Relaxed crystal structures

Na2Ni3TiO6 (C2/m), relaxed in r2SCAN:
{"group": "C2/m", "cell": {"a": 5.087, "b": 9.126, "c": 5.325, "beta": 109.13}, "sites": [["Ti", "2a", 0, 0, 0], ["Ni", "4g", 0, 0.3344, 0], ["Ni", "2d", 0, 0.5, 0.5], ["Na", "4h", 0, 0.1742, 0.5], ["O", "4i", 0.7415, 0, 0.2232], ["O", "8j", 0.2434, 0.151, 0.2216]]}

Na2Ni3Mn2Sn2O10 (P-1), relaxed in r2SCAN:
{"group": "P-1", "cell": {"a": 5.337, "b": 8.096, "c": 6.293, "alpha": 124.53, "beta": 106.66, "gamma": 71.27}, "sites": [["Ni", "1a", 0, 0, 0], ["Ni", "2i", 0.8, 0.3923, -0.0099], ["Sn", "2i", 0.3904, 0.2079, 0.0007], ["Mn", "2i", 0.3962, 0.2042, 0.5106], ["Na", "2i", 0.8178, 0.3874, 0.5015], ["O", "2i", 0.6752, 0.0935, 0.2187], ["O", "2i", 0.1074, 0.2781, 0.2172], ["O", "2i", 0.5017, 0.4938, 0.2242], ["O", "2i", 0.8805, 0.6821, 0.2137], ["O", "2i", 0.3194, 0.8941, 0.2299]]}

Na2Ni3Mn2Sn2O10 (P-1), relaxed in PBE0:
{"group": "P-1", "cell": {"a": 5.346, "b": 8.092, "c": 6.315, "alpha": 124.35, "beta": 106.55, "gamma": 71.28}, "sites": [["Ni", "1a", 0, 0, 0], ["Ni", "2i", 0.7998, 0.3928, -0.0097], ["Sn", "2i", 0.391, 0.2078, 0.0009], ["Mn", "2i", 0.3963, 0.2043, 0.5104], ["Na", "2i", 0.818, 0.3865, 0.5017], ["O", "2i", 0.6745, 0.0925, 0.2154], ["O", "2i", 0.1081, 0.2773, 0.2147], ["O", "2i", 0.5011, 0.4923, 0.2223], ["O", "2i", 0.879, 0.6819, 0.2112], ["O", "2i", 0.3203, 0.8928, 0.2267]]}

Ni5Mn4Al6Ge3O24 (C2/m), relaxed in r2SCAN:
{"group": "C2/m", "cell": {"a": 10.121, "b": 17.37, "c": 5.836, "beta": 125.03}, "sites": [["Ni", "2a", 0, 0, 0], ["Ni", "8j", 0.7416, 0.0808, -0.0077], ["Ge", "4e", 0.25, 0.25, 0], ["Ge", "2c", 0, 0, 0.5], ["Al", "4g", 0, 0.3354, 0], ["Al", "4h", 0, 0.3357, 0.5], ["Al", "4i", 0.3694, 0, 0.6142], ["Mn", "8j", 0.373, 0.3362, 0.6217], ["O", "8j", 0.4857, 0.0899, 0.7375], ["O", "4i", 0.2549, 0, 0.2496], ["O", "4i", 0.2404, 0, 0.7306], ["O", "8j", 0.5161, 0.2397, 0.7655], ["O", "8j", 0.5171, 0.4261, 0.7488], ["O", "8j", 0.2263, 0.3275, 0.1999], ["O", "8j", 0.2275, 0.3283, 0.7543]]}

Ni5Mn4Al6Ge3O24 (Cm), relaxed in r2SCAN:
{"group": "Cm", "cell": {"a": 10.174, "b": 17.414, "c": 5.812, "beta": 125.2}, "sites": [["Ni", "2a", 0, 0, 0], ["Ni", "4b", 0.7431, 0.0839, -0.0081], ["Ni", "4b", 0.7333, 0.2486, -0.0131], ["Ge", "4b", -0.0107, 0.3307, -0.0121], ["Ge", "2a", 0.0021, 0, 0.5014], ["Al", "4b", -0.0122, 0.3307, 0.4963], ["Al", "4b", 0.7421, 0.4169, -0.0001], ["Al", "4b", 0.6239, 0.3336, 0.3764], ["Mn", "2a", 0.3688, 0, 0.6177], ["Mn", "4b", 0.3564, 0.3405, 0.6196], ["Mn", "2a", 0.6225, 0, 0.3752], ["O", "4b", 0.4936, 0.097, 0.7508], ["O", "2a", 0.2484, 0, 0.2048], ["O", "2a", 0.233, 0, 0.7664], ["O", "4b", 0.4857, 0.241, 0.7417], ["O", "4b", 0.5205, 0.4237, 0.7549], ["O", "4b", 0.21, 0.332, 0.2035], ["O", "4b", 0.2077, 0.3319, 0.7257], ["O", "4b", 0.4676, 0.0995, 0.2177], ["O", "2a", 0.7612, 0, 0.7807], ["O", "2a", 0.7813, 0, 0.2708], ["O", "4b", 0.4906, 0.2484, 0.2424], ["O", "4b", 0.5067, 0.42, 0.2747], ["O", "4b", 0.7532, 0.3361, 0.7628], ["O", "4b", 0.7495, 0.3381, 0.2466]]}

Be2Ni5Mn4Al2Ge5O24 (P1), relaxed in r2SCAN:
{"group": "P1", "cell": {"a": 5.728, "b": 10.443, "c": 8.278, "alpha": 64.11, "beta": 90.16, "gamma": 74.04}, "sites": [["Al", "1a", -0.0003, -0.0012, -0.0007], ["Al", "1a", 0.5054, -0.001, -0.0013], ["Ni", "1a", 0.6668, 0.6699, 0.6601], ["Ni", "1a", 0.3343, 0.3299, 0.3374], ["Ni", "1a", -0.0011, 0.5021, 0.4894], ["Ni", "1a", 0.6692, 0.163, 0.1699], ["Ni", "1a", 0.3343, 0.8288, 0.8364], ["Ge", "1a", 0.1666, 0.6718, 0.6591], ["Ge", "1a", 0.8249, 0.333, 0.3381], ["Ge", "1a", 0.1703, 0.1658, 0.6671], ["Ge", "1a", 0.8321, 0.836, 0.3269], ["Ge", "1a", 0.4969, 0.5, 0.005], ["Mn", "1a", 0.2466, 0.0035, 0.3788], ["Mn", "1a", 0.9063, 0.6667, 0.0507], ["Mn", "1a", 0.5745, 0.337, 0.7194], ["Mn", "1a", 0.088, 0.335, 0.9453], ["Be", "1a", 0.7293, 0.056, 0.6388], ["Be", "1a", 0.3984, 0.7263, 0.2875], ["O", "1a", 0.1444, 0.1806, 0.4326], ["O", "1a", 0.3282, 0.8134, 0.6038], ["O", "1a", 0.5283, -0.0092, 0.2335], ["O", "1a", 0.9832, -0.01, 0.2313], ["O", "1a", 0.8258, 0.8561, 0.0835], ["O", "1a", -0.005, 0.4723, 0.2696], ["O", "1a", 0.187, 0.6563, 0.9028], ["O", "1a", 0.6397, 0.6531, 0.9139], ["O", "1a", 0.4803, 0.5193, 0.7599], ["O", "1a", 0.6819, 0.1378, 0.9352], ["O", "1a", 0.8578, 0.3243, 0.5746], ["O", "1a", 0.3042, 0.3211, 0.5868], ["O", "1a", 0.1807, 0.1391, 0.9103], ["O", "1a", 1.0091, 0.5273, 0.716], ["O", "1a", 0.3625, 0.3415, 0.086], ["O", "1a", 0.812, 0.3368, 0.1027], ["O", "1a", 0.8584, 0.8174, 0.5603], ["O", "1a", 0.6816, 0.1741, 0.4299], ["O", "1a", 0.9962, 0.0161, 0.7561], ["O", "1a", 0.4937, 0.0161, 0.7514], ["O", "1a", 0.5189, 0.4807, 0.2428], ["O", "1a", 0.3266, 0.8532, 0.0781], ["O", "1a", 0.6664, 0.6895, 0.3924], ["O", "1a", 0.1695, 0.6869, 0.407]]}

Mg2Ni5Mn4Al2Ge5O24 (P1), relaxed in r2SCAN:
{"group": "P1", "cell": {"a": 5.866, "b": 10.326, "c": 8.313, "alpha": 65.54, "beta": 90.35, "gamma": 73.29}, "sites": [["Al", "1a", 0.003, -0.0014, -0.0021], ["Al", "1a", 0.5024, -0.0015, -0.0022], ["Ni", "1a", 0.6661, 0.6717, 0.6618], ["Ni", "1a", 0.3342, 0.3321, 0.3353], ["Ni", "1a", 0.0006, 0.5003, 0.4986], ["Ni", "1a", 0.6703, 0.1675, 0.1622], ["Ni", "1a", 0.3324, 0.8341, 0.8341], ["Ge", "1a", 0.1667, 0.6712, 0.6615], ["Ge", "1a", 0.8311, 0.3329, 0.3349], ["Ge", "1a", 0.1692, 0.1639, 0.6698], ["Ge", "1a", 0.8344, 0.8353, 0.3274], ["Ge", "1a", 0.4998, 0.5021, -0.0006], ["Mn", "1a", 0.252, -0.0026, 0.3723], ["Mn", "1a", 0.913, 0.6601, 0.047], ["Mn", "1a", 0.579, 0.3276, 0.7182], ["Mn", "1a", 0.0904, 0.3393, 0.9483], ["Mg", "1a", 0.7511, 0.0075, 0.6216], ["Mg", "1a", 0.4221, 0.6762, 0.2827], ["O", "1a", 0.1468, 0.1789, 0.4296], ["O", "1a", 0.3248, 0.8128, 0.6016], ["O", "1a", 0.5343, -0.009, 0.2337], ["O", "1a", 0.9816, -0.0122, 0.2321], ["O", "1a", 0.8293, 0.8512, 0.0846], ["O", "1a", -0.0062, 0.4729, 0.2721], ["O", "1a", 0.1913, 0.6597, 0.9022], ["O", "1a", 0.6363, 0.6553, 0.9142], ["O", "1a", 0.4807, 0.5182, 0.7571], ["O", "1a", 0.6832, 0.1336, 0.9357], ["O", "1a", 0.8578, 0.3245, 0.5714], ["O", "1a", 0.3026, 0.3186, 0.5867], ["O", "1a", 0.1758, 0.147, 0.9116], ["O", "1a", 1.0068, 0.531, 0.7251], ["O", "1a", 0.3648, 0.3482, 0.0825], ["O", "1a", 0.809, 0.3447, 0.0949], ["O", "1a", 0.8543, 0.8278, 0.5661], ["O", "1a", 0.678, 0.1894, 0.3972], ["O", "1a", 1.0176, 0.0136, 0.7613], ["O", "1a", 0.4731, 0.0106, 0.7588], ["O", "1a", 0.5179, 0.4897, 0.2406], ["O", "1a", 0.3223, 0.8627, 0.064], ["O", "1a", 0.6964, 0.6842, 0.4089], ["O", "1a", 0.1472, 0.679, 0.4244]]}

BeNiCr2O5 (Pbam), relaxed in r2SCAN:
{"group": "Pbam", "cell": {"a": 9.25, "b": 12.24, "c": 2.982}, "sites": [["Cr", "2a", 0, 0, 0], ["Cr", "2d", 0, 0.5, 0.5], ["Cr", "4g", -0.0071, 0.2865, 0], ["Ni", "4h", 0.2303, 0.1158, 0.5], ["Be", "4h", 0.2774, 0.3602, 0.5], ["O", "4h", 0.864, 0.0337, 0.5], ["O", "4g", 0.3883, 0.0682, 0], ["O", "4h", 0.3599, 0.2517, 0.5], ["O", "4g", 0.0922, 0.1485, 0], ["O", "4h", 0.1098, 0.3573, 0.5]]}

Be8Ni8Cr14UO40 (P2/m), relaxed in r2SCAN:
{"group": "P2/m", "cell": {"a": 9.249, "b": 5.968, "c": 12.417, "beta": 90.54}, "sites": [["U", "1c", 0, 0, 0.5], ["Cr", "1d", 0.5, 0, 0], ["Cr", "1e", 0.5, 0.5, 0], ["Cr", "2i", 0, 0.2501, 0], ["Cr", "2l", 0.5, 0.2523, 0.5], ["Cr", "4o", 0.9966, 0.2565, 0.279], ["Cr", "4o", 0.5034, 0.2515, 0.7876], ["Ni", "2m", 0.2329, 0, 0.1147], ["Ni", "2n", 0.2334, 0.5, 0.1148], ["Ni", "2m", 0.2736, 0, 0.6228], ["Ni", "2n", 0.2637, 0.5, 0.6131], ["Be", "2m", 0.2874, 0, 0.3557], ["Be", "2n", 0.2766, 0.5, 0.3557], ["Be", "2m", 0.2212, 0, 0.8632], ["Be", "2n", 0.2219, 0.5, 0.8622], ["O", "2m", 0.864, 0, 0.032], ["O", "2n", 0.8639, 0.5, 0.0334], ["O", "2m", 0.6377, 0, 0.5341], ["O", "2n", 0.6386, 0.5, 0.5353], ["O", "2m", 0.3668, 0, 0.2493], ["O", "2n", 0.3661, 0.5, 0.2502], ["O", "2m", 0.1382, 0, 0.757], ["O", "2n", 0.1405, 0.5, 0.7543], ["O", "2m", 0.119, 0, 0.3439], ["O", "2n", 0.1133, 0.5, 0.3388], ["O", "2m", 0.3885, 0, 0.8591], ["O", "2n", 0.3888, 0.5, 0.859], ["O", "4o", 0.3902, 0.25, 0.0685], ["O", "4o", 0.1182, 0.2389, 0.5777], ["O", "4o", 0.0943, 0.2509, 0.145], ["O", "4o", 0.4082, 0.253, 0.6478]]}

Be8Ni9Cr13Sn2O40 (P-1), relaxed in r2SCAN:
{"group": "P-1", "cell": {"a": 9.323, "b": 6.026, "c": 12.34, "alpha": 90.05, "beta": 89.79, "gamma": 89.93}, "sites": [["Ni", "1b", 0, 0, 0.5], ["Cr", "1g", 0, 0.5, 0.5], ["Cr", "1d", 0.5, 0, 0], ["Cr", "1e", 0.5, 0.5, 0], ["Cr", "2i", 0.0013, 0.2487, 0.0009], ["Cr", "2i", 0.4999, 0.2417, 0.4999], ["Ni", "2i", 0.999, 0.2451, 0.2829], ["Cr", "2i", 0.9978, 0.7563, 0.2851], ["Cr", "2i", 0.5115, 0.2482, 0.7907], ["Cr", "2i", 0.512, 0.7519, 0.7911], ["Ni", "2i", 0.2281, 0, 0.1136], ["Ni", "2i", 0.2273, 0.5003, 0.1162], ["Ni", "2i", 0.2592, 0.0001, 0.6131], ["Sn", "2i", 0.2672, 0.5019, 0.6221], ["Be", "2i", 0.2737, -0.0024, 0.3589], ["Be", "2i", 0.2741, 0.5026, 0.3584], ["Be", "2i", 0.2222, 0.0017, 0.8584], ["Be", "2i", 0.2246, 0.4978, 0.8661], ["O", "2i", 0.8641, 0.0024, 0.0354], ["O", "2i", 0.8643, 0.498, 0.0317], ["O", "2i", 0.6355, -0.0003, 0.5347], ["O", "2i", 0.635, 0.5007, 0.5338], ["O", "2i", 0.36, 0.0002, 0.2508], ["O", "2i", 0.3602, 0.5004, 0.2513], ["O", "2i", 0.1441, 0.0102, 0.7509], ["O", "2i", 0.1446, 0.4886, 0.7585], ["O", "2i", 0.1105, 0.9903, 0.3573], ["O", "2i", 0.1109, 0.5098, 0.3594], ["O", "2i", 0.3921, -0.0001, 0.858], ["O", "2i", 0.3924, 0.5008, 0.8577], ["O", "2i", 0.3893, 0.2503, 0.0671], ["O", "2i", 0.3895, 0.7501, 0.0676], ["O", "2i", 0.119, 0.2654, 0.5716], ["O", "2i", 0.1203, 0.7341, 0.5713], ["O", "2i", 0.0959, 0.2489, 0.142], ["O", "2i", 0.094, 0.7521, 0.1479], ["O", "2i", 0.4102, 0.25, 0.6486], ["O", "2i", 0.4103, 0.7516, 0.6495]]}

Be7Ni8Cr14Sn2O40 (Pm), relaxed in r2SCAN:
{"group": "Pm", "cell": {"a": 9.267, "b": 6.02, "c": 12.378, "beta": 89.51}, "sites": [["Sn", "1a", -0.0056, 0, 0.499], ["Sn", "1b", 0.016, 0.5, 0.4933], ["Cr", "1a", 0.5012, 0, 0.0014], ["Cr", "1b", 0.4989, 0.5, 0.0006], ["Cr", "2c", 0.0006, 0.2502, 0.0008], ["Cr", "2c", 0.497, 0.2555, 0.4996], ["Cr", "2c", 0.9878, 0.2536, 0.2779], ["Cr", "2c", 0.0091, 0.2508, 0.7215], ["Cr", "2c", 0.5102, 0.2496, 0.7896], ["Cr", "2c", 0.4852, 0.2564, 0.2123], ["Ni", "1a", 0.2306, 0, 0.1156], ["Ni", "1b", 0.2326, 0.5, 0.1188], ["Ni", "1a", 0.7693, 0, 0.8864], ["Ni", "1b", 0.7689, 0.5, 0.8859], ["Ni", "1a", 0.2807, 0, 0.6215], ["Ni", "1b", 0.2869, 0.5, 0.6249], ["Ni", "1a", 0.7141, 0, 0.3766], ["Ni", "1b", 0.7185, 0.5, 0.379], ["Be", "1a", 0.2794, 0, 0.3597], ["Be", "1a", 0.7169, 0, 0.6401], ["Be", "1b", 0.7228, 0.5, 0.6395], ["Be", "1a", 0.2254, 0, 0.863], ["Be", "1b", 0.2245, 0.5, 0.8633], ["Be", "1a", 0.7729, 0, 0.1374], ["Be", "1b", 0.7727, 0.5, 0.1358], ["O", "1a", 0.8647, 0, 0.033], ["O", "1b", 0.8647, 0.5, 0.0325], ["O", "1a", 0.136, 0, 0.967], ["O", "1b", 0.1359, 0.5, 0.9673], ["O", "1a", 0.6397, 0, 0.5325], ["O", "1b", 0.6406, 0.5, 0.5334], ["O", "1a", 0.3615, 0, 0.4683], ["O", "1b", 0.3692, 0.5, 0.4811], ["O", "1a", 0.3566, 0, 0.2501], ["O", "1b", 0.3638, 0.5, 0.2436], ["O", "1a", 0.6416, 0, 0.7506], ["O", "1b", 0.6431, 0.5, 0.7489], ["O", "1a", 0.1409, 0, 0.7553], ["O", "1b", 0.1409, 0.5, 0.7551], ["O", "1a", 0.8544, 0, 0.2454], ["O", "1b", 0.8524, 0.5, 0.2441], ["O", "1a", 0.1071, 0, 0.3537], ["O", "1b", 0.0955, 0.5, 0.343], ["O", "1a", 0.8885, 0, 0.6482], ["O", "1b", 0.8945, 0.5, 0.644], ["O", "1a", 0.3924, 0, 0.8584], ["O", "1b", 0.3917, 0.5, 0.8579], ["O", "1a", 0.6078, 0, 0.14], ["O", "1b", 0.6076, 0.5, 0.1388], ["O", "2c", 0.3877, 0.2473, 0.0654], ["O", "2c", 0.6137, 0.2515, 0.9319], ["O", "2c", 0.1153, 0.2439, 0.573], ["O", "2c", 0.8828, 0.2526, 0.4293], ["O", "2c", 0.0908, 0.25, 0.1455], ["O", "2c", 0.9077, 0.2504, 0.8535], ["O", "2c", 0.4138, 0.2455, 0.6537], ["O", "2c", 0.5843, 0.2528, 0.3508]]}

Be7Ni8Cr14Sn2O40 (P1), relaxed in r2SCAN:
{"group": "P1", "cell": {"a": 9.323, "b": 5.984, "c": 12.321, "alpha": 89.87, "beta": 89.92, "gamma": 89.89}, "sites": [["Sn", "1a", 0.4938, 0.2579, 0.4975], ["Sn", "1a", 0.2352, 0.4999, 0.1237], ["Cr", "1a", -0.0004, 0.0005, 0.5002], ["Cr", "1a", 0.0031, 0.5, 0.4961], ["Cr", "1a", 0.5016, -0.0019, -0.0021], ["Ni", "1a", 0.5076, 0.4999, -0.0023], ["Cr", "1a", -0.004, 0.2469, -0.0041], ["Cr", "1a", -0.0045, 0.7532, -0.0037], ["Cr", "1a", 0.4981, 0.7496, 0.5014], ["Cr", "1a", 0.9885, 0.2529, 0.2893], ["Cr", "1a", 0.9883, 0.7473, 0.2904], ["Cr", "1a", 0.0077, 0.2508, 0.7141], ["Cr", "1a", 0.007, 0.7494, 0.7141], ["Cr", "1a", 0.5076, 0.2507, 0.788], ["Cr", "1a", 0.5075, 0.7504, 0.786], ["Cr", "1a", 0.4959, 0.2498, 0.2122], ["Cr", "1a", 0.4965, 0.7466, 0.2158], ["Ni", "1a", 0.2347, -0.0004, 0.1148], ["Ni", "1a", 0.7663, -0.0001, 0.883], ["Ni", "1a", 0.7668, 0.5001, 0.885], ["Ni", "1a", 0.2645, -0.0031, 0.6173], ["Ni", "1a", 0.267, 0.5067, 0.6164], ["Ni", "1a", 0.7333, -0.0023, 0.3834], ["Ni", "1a", 0.7341, 0.5053, 0.3839], ["Be", "1a", 0.2723, -0.009, 0.3585], ["Be", "1a", 0.7251, 0.0014, 0.6401], ["Be", "1a", 0.728, 0.5038, 0.6423], ["Be", "1a", 0.2237, -0.0001, 0.86], ["Be", "1a", 0.2275, 0.5001, 0.8582], ["Be", "1a", 0.7751, -0.0007, 0.1394], ["Be", "1a", 0.7753, 0.5, 0.1391], ["O", "1a", 0.8633, 0.0004, 0.033], ["O", "1a", 0.8641, 0.5001, 0.033], ["O", "1a", 0.1354, 0, 0.9658], ["O", "1a", 0.1402, 0.5, 0.9671], ["O", "1a", 0.6394, 1.0044, 0.5334], ["O", "1a", 0.6437, 0.5089, 0.5353], ["O", "1a", 0.3581, 0.9941, 0.4664], ["O", "1a", 0.3652, 0.5177, 0.4744], ["O", "1a", 0.3604, -0.0019, 0.2526], ["O", "1a", 0.3704, 0.4968, 0.2498], ["O", "1a", 0.64, 0.001, 0.746], ["O", "1a", 0.6414, 0.4997, 0.7483], ["O", "1a", 0.1396, -0.0009, 0.7534], ["O", "1a", 0.139, 0.4999, 0.7536], ["O", "1a", 0.8557, -0.0006, 0.2467], ["O", "1a", 0.8559, 0.5022, 0.247], ["O", "1a", 0.1054, -0.0007, 0.3574], ["O", "1a", 0.0921, 0.4986, 0.3529], ["O", "1a", 0.8917, 0.0006, 0.6433], ["O", "1a", 0.8938, 0.5003, 0.6442], ["O", "1a", 0.3905, 0.0004, 0.8578], ["O", "1a", 0.3921, 0.5006, 0.8541], ["O", "1a", 0.6087, -0.0023, 0.1399], ["O", "1a", 0.6108, 0.4981, 0.144], ["O", "1a", 0.3827, 0.2459, 0.0707], ["O", "1a", 0.3831, 0.7515, 0.0713], ["O", "1a", 0.6131, 0.2389, 0.9288], ["O", "1a", 0.613, 0.7596, 0.9286], ["O", "1a", 0.1091, 0.2484, 0.5694], ["O", "1a", 0.1088, 0.7516, 0.5697], ["O", "1a", 0.8875, 0.2487, 0.4316], ["O", "1a", 0.8865, 0.7522, 0.4323], ["O", "1a", 0.0913, 0.2492, 0.147], ["O", "1a", 0.091, 0.7502, 0.1471], ["O", "1a", 0.9068, 0.2507, 0.852], ["O", "1a", 0.9071, 0.7493, 0.8516], ["O", "1a", 0.4018, 0.2485, 0.6522], ["O", "1a", 0.407, 0.7549, 0.6502], ["O", "1a", 0.5983, 0.2512, 0.3489], ["O", "1a", 0.5936, 0.7509, 0.3533]]}
